Relaxed crystal structures

TlNO3 (Pnma), relaxed in r2SCAN:
{"group": "Pnma", "cell": {"a": 12.215, "b": 7.941, "c": 6.21}, "sites": [["Tl", "8d", 0.1261, 0.0047, 0.2094], ["N", "4c", 0.109, 0.25, 0.7367], ["N", "4c", 0.3608, 0.25, 0.1641], ["O", "4c", 0.0384, 0.25, 0.8866], ["O", "4c", 0.2917, 0.25, 0.011], ["O", "4c", 0.3265, 0.25, 0.3529], ["O", "4c", 0.4604, 0.25, 0.1201], ["O", "8d", 0.1428, 0.1128, 0.6655]]}
